Relaxed structures from a DFT study of Ru(chd)(CO)2 adsorbed on Ru/Si-terminated CsCl-type RuSi(110)

They can include metastable forms and reference structures, such as a clean host or a free molecule. Learned potentials proposed many of the starting structures, and made any amorphous part.

A slab (C8H8O2Ru57Si56), relaxed in rev-vdW-DF2 with the first 56 atoms held:
131
Lattice="14.3579 0 0 -4.786 11.8446 0 0 0 25" pbc="T T F"
Si 3.59 0 6
Si 10.768 0 6
Ru 1.196 0.846 6
Ru 8.375 0.846 6
Si 5.982 1.692 6
Si 13.161 1.692 6
Ru 3.59 2.538 6
Ru 10.768 2.538 6
Si 1.196 3.384 6
Si 8.375 3.384 6
Ru -1.196 4.23 6
Ru 5.982 4.23 6
Si 3.59 5.076 6
Si 10.768 5.076 6
Ru 1.196 5.922 6
Ru 8.375 5.922 6
Si -1.196 6.768 6
Si 5.982 6.768 6
Ru 3.59 7.614 6
Ru 10.768 7.614 6
Si 1.197 8.46 6
Si 8.375 8.46 6
Ru -1.196 9.306 6
Ru 5.982 9.306 6
Si -3.59 10.152 6
Si 3.59 10.152 6
Ru 1.197 10.999 6
Ru 8.375 10.999 6
Si 0 0 8.072
Si 7.179 0 8.072
Ru 4.786 0.846 8.072
Ru 11.965 0.846 8.072
Si 2.393 1.692 8.072
Si 9.572 1.692 8.072
Ru 0 2.538 8.072
Ru 7.179 2.538 8.072
Si 4.786 3.384 8.072
Si 11.965 3.384 8.072
Ru 2.393 4.23 8.072
Ru 9.572 4.23 8.072
Si 0 5.076 8.072
Si 7.179 5.076 8.072
Ru -2.393 5.922 8.072
Ru 4.786 5.922 8.072
Si 2.393 6.768 8.072
Si 9.572 6.768 8.072
Ru 0 7.614 8.072
Ru 7.179 7.614 8.072
Si -2.393 8.46 8.072
Si 4.786 8.46 8.072
Ru 2.393 9.306 8.072
Ru 9.572 9.306 8.072
Si 0 10.152 8.072
Si 7.179 10.152 8.072
Ru -2.393 10.999 8.072
Ru 4.786 10.999 8.072
Ru 1.188 0.832 10.086
Ru 8.401 0.812 10.117
Ru 3.579 2.539 10.079
Ru 10.766 2.539 10.084
Ru -1.192 4.233 10.083
Ru 5.985 4.229 10.065
Ru 1.21 5.931 10.081
Ru 8.386 5.92 10.076
Ru 10.772 7.626 10.09
Ru -1.191 9.312 10.085
Ru 1.221 10.966 10.116
Ru 8.358 10.988 10.083
Si 3.58 -0.001 10.18
Si 10.781 0.017 10.205
Si 5.975 1.696 10.171
Si 13.165 1.697 10.177
Si 1.195 3.383 10.182
Si 8.378 3.39 10.177
Si 3.585 5.06 10.18
Si 10.772 5.077 10.182
Si -1.199 6.765 10.177
Si 5.994 6.754 10.174
Ru 3.57 7.66 10.154
Si 1.178 8.453 10.205
Si 8.389 8.462 10.182
Ru 5.947 9.336 10.154
Si -3.591 10.153 10.185
Si 3.585 10.158 10.207
Ru 4.766 0.866 12.107
Ru 11.993 0.875 12.121
Ru 0.01 2.536 12.119
Ru 7.163 2.555 12.104
Ru 2.378 4.233 12.127
Ru 9.581 4.23 12.123
Ru 4.799 5.867 12.107
Ru 11.96 5.92 12.119
Ru -0.029 7.588 12.122
Ru 7.226 7.581 12.112
Ru 9.568 9.326 12.131
Ru -2.39 10.991 12.127
Si 7.131 0.064 12.243
Si 9.576 1.73 12.243
Si 2.368 6.752 12.23
Si 4.848 8.367 12.217
Si -0.035 10.153 12.24
Si 7.194 10.175 12.23
Si 0.023 0.013 12.301
Si 2.383 1.697 12.305
Si 4.76 3.357 12.314
Si 11.982 3.406 12.316
Si -0.018 5.051 12.311
Si 7.195 5.066 12.251
Si 9.612 6.776 12.304
Si -2.42 8.455 12.308
Ru 2.35 9.371 12.285
Ru 4.744 11.058 12.285
Ru 4.237 9.239 14.372
C 2.225 9.478 14.375
C 4.708 11.208 14.377
H 5.229 5.879 14.622
H 7.093 7.255 14.625
O 9.74 0.201 15.175
O 1.356 9.555 15.174
H 3.031 6.788 15.357
H 6.911 9.611 15.424
C 5.233 6.53 15.519
C 6.474 7.433 15.527
C 3.957 7.335 15.561
C 6.1 8.895 15.596
H 5.243 5.847 16.39
H 7.123 7.197 16.392
C 3.871 8.477 16.407
C 5.023 9.312 16.429
H 2.948 8.78 16.899
H 5.009 10.277 16.938

A slab (C8H8O2Ru57Si56), relaxed in rev-vdW-DF2 with the first 56 atoms held:
131
Lattice="14.3579 0 0 -4.786 11.8446 0 0 0 25" pbc="T T F"
Si 3.59 0 6
Si 10.768 0 6
Ru 1.196 0.846 6
Ru 8.375 0.846 6
Si 5.982 1.692 6
Si 13.161 1.692 6
Ru 3.59 2.538 6
Ru 10.768 2.538 6
Si 1.196 3.384 6
Si 8.375 3.384 6
Ru -1.196 4.23 6
Ru 5.982 4.23 6
Si 3.59 5.076 6
Si 10.768 5.076 6
Ru 1.196 5.922 6
Ru 8.375 5.922 6
Si -1.196 6.768 6
Si 5.982 6.768 6
Ru 3.59 7.614 6
Ru 10.768 7.614 6
Si 1.197 8.46 6
Si 8.375 8.46 6
Ru -1.196 9.306 6
Ru 5.982 9.306 6
Si -3.59 10.152 6
Si 3.59 10.152 6
Ru 1.197 10.999 6
Ru 8.375 10.999 6
Si 0 0 8.072
Si 7.179 0 8.072
Ru 4.786 0.846 8.072
Ru 11.965 0.846 8.072
Si 2.393 1.692 8.072
Si 9.572 1.692 8.072
Ru 0 2.538 8.072
Ru 7.179 2.538 8.072
Si 4.786 3.384 8.072
Si 11.965 3.384 8.072
Ru 2.393 4.23 8.072
Ru 9.572 4.23 8.072
Si 0 5.076 8.072
Si 7.179 5.076 8.072
Ru -2.393 5.922 8.072
Ru 4.786 5.922 8.072
Si 2.393 6.768 8.072
Si 9.572 6.768 8.072
Ru 0 7.614 8.072
Ru 7.179 7.614 8.072
Si -2.393 8.46 8.072
Si 4.786 8.46 8.072
Ru 2.393 9.306 8.072
Ru 9.572 9.306 8.072
Si 0 10.152 8.072
Si 7.179 10.152 8.072
Ru -2.393 10.999 8.072
Ru 4.786 10.999 8.072
Ru 1.188 0.832 10.086
Ru 8.401 0.812 10.117
Ru 3.579 2.539 10.079
Ru 10.766 2.539 10.084
Ru -1.192 4.234 10.083
Ru 5.985 4.229 10.065
Ru 1.21 5.931 10.082
Ru 8.386 5.921 10.077
Ru 10.772 7.626 10.09
Ru -1.191 9.312 10.086
Ru 1.221 10.966 10.116
Ru 8.358 10.988 10.083
Si 3.58 -0.001 10.18
Si 10.781 0.017 10.205
Si 5.975 1.696 10.171
Si 13.166 1.697 10.177
Si 1.196 3.384 10.182
Si 8.378 3.39 10.178
Si 3.586 5.06 10.18
Si 10.773 5.077 10.182
Si -1.199 6.765 10.177
Si 5.994 6.754 10.174
Ru 3.57 7.66 10.154
Si 1.178 8.453 10.205
Si 8.389 8.462 10.182
Ru 5.947 9.337 10.154
Si -3.591 10.153 10.185
Si 3.585 10.157 10.207
Ru 4.766 0.866 12.107
Ru 11.994 0.875 12.121
Ru 0.01 2.536 12.119
Ru 7.163 2.555 12.104
Ru 2.378 4.234 12.127
Ru 9.581 4.23 12.123
Ru 4.8 5.866 12.106
Ru 11.96 5.92 12.119
Ru -0.028 7.588 12.122
Ru 7.226 7.582 12.113
Ru 9.568 9.326 12.131
Ru -2.389 10.992 12.127
Si 7.131 0.065 12.243
Si 9.576 1.731 12.243
Si 2.368 6.753 12.231
Si 4.846 8.365 12.217
Si -0.035 10.153 12.24
Si 7.194 10.176 12.23
Si 0.023 0.013 12.301
Si 2.383 1.697 12.305
Si 4.76 3.357 12.315
Si 11.983 3.406 12.316
Si -0.018 5.051 12.311
Si 7.195 5.067 12.251
Si 9.611 6.776 12.303
Si -2.419 8.455 12.307
Ru 2.351 9.371 12.285
Ru 4.745 11.058 12.285
Ru 4.239 9.24 14.372
C 2.229 9.494 14.375
C 4.721 11.207 14.376
H 5.287 5.88 14.631
H 7.111 7.308 14.624
O 9.765 0.196 15.174
O 1.363 9.592 15.175
H 3.066 6.756 15.328
C 5.27 6.539 15.522
C 3.979 7.32 15.547
C 6.493 7.467 15.532
H 6.889 9.653 15.458
C 6.09 8.92 15.614
H 5.286 5.865 16.399
H 7.152 7.236 16.391
C 3.861 8.455 16.396
C 4.998 9.311 16.439
H 2.925 8.739 16.878
H 4.96 10.271 16.955

A slab (C8H8O2Ru57Si56), relaxed in rev-vdW-DF2 with the first 56 atoms held:
131
Lattice="14.3579 0 0 -4.786 11.8446 0 0 0 25" pbc="T T F"
Si 3.59 0 6
Si 10.768 0 6
Ru 1.196 0.846 6
Ru 8.375 0.846 6
Si 5.982 1.692 6
Si 13.161 1.692 6
Ru 3.59 2.538 6
Ru 10.768 2.538 6
Si 1.196 3.384 6
Si 8.375 3.384 6
Ru -1.196 4.23 6
Ru 5.982 4.23 6
Si 3.59 5.076 6
Si 10.768 5.076 6
Ru 1.196 5.922 6
Ru 8.375 5.922 6
Si -1.196 6.768 6
Si 5.982 6.768 6
Ru 3.59 7.614 6
Ru 10.768 7.614 6
Si 1.197 8.46 6
Si 8.375 8.46 6
Ru -1.196 9.306 6
Ru 5.982 9.306 6
Si -3.59 10.152 6
Si 3.59 10.152 6
Ru 1.197 10.999 6
Ru 8.375 10.999 6
Si 0 0 8.072
Si 7.179 0 8.072
Ru 4.786 0.846 8.072
Ru 11.965 0.846 8.072
Si 2.393 1.692 8.072
Si 9.572 1.692 8.072
Ru 0 2.538 8.072
Ru 7.179 2.538 8.072
Si 4.786 3.384 8.072
Si 11.965 3.384 8.072
Ru 2.393 4.23 8.072
Ru 9.572 4.23 8.072
Si 0 5.076 8.072
Si 7.179 5.076 8.072
Ru -2.393 5.922 8.072
Ru 4.786 5.922 8.072
Si 2.393 6.768 8.072
Si 9.572 6.768 8.072
Ru 0 7.614 8.072
Ru 7.179 7.614 8.072
Si -2.393 8.46 8.072
Si 4.786 8.46 8.072
Ru 2.393 9.306 8.072
Ru 9.572 9.306 8.072
Si 0 10.152 8.072
Si 7.179 10.152 8.072
Ru -2.393 10.999 8.072
Ru 4.786 10.999 8.072
Ru 1.2 0.857 10.09
Ru 3.595 2.543 10.085
Ru -1.214 4.22 10.083
Ru 6.007 4.199 10.116
Ru 1.187 5.908 10.086
Ru 8.401 5.888 10.118
Ru 3.579 7.615 10.079
Ru 10.765 7.615 10.084
Ru -1.193 9.31 10.083
Ru 5.985 9.305 10.065
Ru 1.21 11.007 10.081
Ru 8.386 10.996 10.077
Ru 8.356 0.891 10.154
Si 5.964 1.685 10.205
Si 13.175 1.693 10.182
Ru 10.732 2.568 10.154
Si 1.195 3.385 10.185
Si 8.371 3.389 10.207
Si 3.579 5.076 10.18
Si 10.781 5.092 10.205
Si -1.192 6.773 10.177
Si 5.975 6.772 10.171
Si 1.195 8.459 10.182
Si 8.378 8.466 10.178
Si 3.585 10.137 10.18
Si -3.585 10.153 10.182
Si -1.199 11.841 10.177
Si 5.994 11.83 10.174
Ru 4.757 0.82 12.121
Ru 12.012 0.813 12.112
Ru -0.004 2.558 12.131
Ru 2.396 4.223 12.127
Ru 4.766 5.942 12.107
Ru -2.365 5.951 12.121
Ru 0.01 7.612 12.119
Ru 7.163 7.631 12.104
Ru 2.378 9.31 12.127
Ru 9.581 9.306 12.124
Ru 4.8 10.942 12.107
Ru -2.398 10.996 12.119
Si 9.632 1.597 12.216
Si 4.75 3.385 12.239
Si 11.98 3.407 12.23
Si 7.131 5.141 12.243
Si 9.575 6.806 12.244
Si 2.368 11.829 12.23
Si 0.039 0.007 12.304
Si 2.366 1.687 12.308
Ru 7.136 2.604 12.284
Ru 9.531 4.288 12.285
Si 0.023 5.089 12.301
Si 2.383 6.773 12.305
Si 4.759 8.433 12.314
Si -2.375 8.482 12.316
Si -0.018 10.127 12.311
Si 7.195 10.143 12.251
Ru 9.02 2.467 14.372
C 7.01 2.723 14.373
C 9.511 4.432 14.378
H 11.879 0.498 14.63
H 5.242 10.949 14.618
O 6.143 2.815 15.172
O 9.773 5.265 15.177
H 7.819 0.002 15.332
H 11.681 2.848 15.45
C 8.74 0.553 15.547
C 11.256 0.667 15.533
C 5.235 11.6 15.515
C 10.873 2.126 15.609
H 11.905 0.429 16.397
C 8.64 1.69 16.398
C 9.787 2.532 16.436
H 5.243 10.918 16.387
H 7.71 1.985 16.884
H 9.763 3.493 16.951

A slab (C8H8O2Ru57Si56), relaxed in rev-vdW-DF2 with the first 56 atoms held:
131
Lattice="14.3579 0 0 -4.786 11.8446 0 0 0 25" pbc="T T F"
Si 3.59 0 6
Si 10.768 0 6
Ru 1.196 0.846 6
Ru 8.375 0.846 6
Si 5.982 1.692 6
Si 13.161 1.692 6
Ru 3.59 2.538 6
Ru 10.768 2.538 6
Si 1.196 3.384 6
Si 8.375 3.384 6
Ru -1.196 4.23 6
Ru 5.982 4.23 6
Si 3.59 5.076 6
Si 10.768 5.076 6
Ru 1.196 5.922 6
Ru 8.375 5.922 6
Si -1.196 6.768 6
Si 5.982 6.768 6
Ru 3.59 7.614 6
Ru 10.768 7.614 6
Si 1.197 8.46 6
Si 8.375 8.46 6
Ru -1.196 9.306 6
Ru 5.982 9.306 6
Si -3.59 10.152 6
Si 3.59 10.152 6
Ru 1.197 10.999 6
Ru 8.375 10.999 6
Si 0 0 8.072
Si 7.179 0 8.072
Ru 4.786 0.846 8.072
Ru 11.965 0.846 8.072
Si 2.393 1.692 8.072
Si 9.572 1.692 8.072
Ru 0 2.538 8.072
Ru 7.179 2.538 8.072
Si 4.786 3.384 8.072
Si 11.965 3.384 8.072
Ru 2.393 4.23 8.072
Ru 9.572 4.23 8.072
Si 0 5.076 8.072
Si 7.179 5.076 8.072
Ru -2.393 5.922 8.072
Ru 4.786 5.922 8.072
Si 2.393 6.768 8.072
Si 9.572 6.768 8.072
Ru 0 7.614 8.072
Ru 7.179 7.614 8.072
Si -2.393 8.46 8.072
Si 4.786 8.46 8.072
Ru 2.393 9.306 8.072
Ru 9.572 9.306 8.072
Si 0 10.152 8.072
Si 7.179 10.152 8.072
Ru -2.393 10.999 8.072
Ru 4.786 10.999 8.072
Ru 1.196 0.835 10.085
Ru 8.401 0.821 10.103
Ru 3.594 2.538 10.071
Ru 10.774 2.543 10.088
Ru -1.184 4.241 10.081
Ru 5.94 4.29 10.116
Ru 1.223 5.939 10.086
Ru 8.378 5.91 10.082
Ru 10.763 7.619 10.087
Ru -1.195 9.304 10.089
Ru 5.938 9.348 10.143
Ru 1.217 10.958 10.116
Ru 8.361 10.984 10.08
Si 10.789 0.023 10.195
Si 5.979 1.68 10.165
Si 13.169 1.694 10.175
Si 1.189 3.374 10.17
Si 8.389 3.386 10.171
Si 3.574 5.061 10.206
Si 10.773 5.079 10.183
Si -1.201 6.764 10.178
Si 6.007 6.762 10.196
Ru 3.618 7.6 10.19
Si 1.166 8.446 10.207
Si 8.393 8.467 10.172
Si -3.591 10.151 10.188
Si 3.587 10.162 10.204
Si -1.208 11.839 10.178
Ru 4.762 0.853 12.107
Ru 12.004 0.857 12.116
Ru -0.002 2.535 12.117
Ru 7.161 2.566 12.085
Ru 2.358 4.192 12.109
Ru 9.585 4.224 12.128
Ru 11.955 5.923 12.12
Ru -0.025 7.573 12.127
Ru 7.233 7.622 12.108
Ru 9.57 9.32 12.13
Ru -2.385 10.991 12.127
Si 7.126 0.08 12.244
Si 4.758 3.333 12.204
Si 7.225 5.071 12.197
Si 2.361 6.742 12.216
Si 4.859 8.369 12.157
Si 0.026 0.014 12.302
Si 2.356 1.666 12.336
Si 9.573 1.751 12.275
Si 11.984 3.398 12.32
Si -0.044 5.039 12.316
Si 9.61 6.782 12.328
Si -2.412 8.457 12.305
Ru 2.337 9.384 12.268
Si -0.038 10.143 12.267
Si 7.186 10.172 12.27
Ru 4.749 11.127 12.276
Ru 4.793 5.845 12.391
Ru 4.342 9.156 14.232
C 2.359 9.561 14.31
C 4.792 11.119 14.292
H 5.088 4.152 14.636
C 4.613 5.138 14.625
H 6.555 6.079 14.6
H 2.125 6.86 14.598
C 5.477 6.242 14.665
H 2.544 4.534 14.873
O 1.655 9.819 15.228
C 3.289 5.199 15.349
O 4.983 11.727 15.294
C 5.083 7.456 15.393
C 2.7 6.605 15.51
C 3.751 7.654 15.8
H 5.902 7.975 15.91
H 3.48 4.761 16.349
H 1.949 6.602 16.316
H 3.562 8.331 16.639
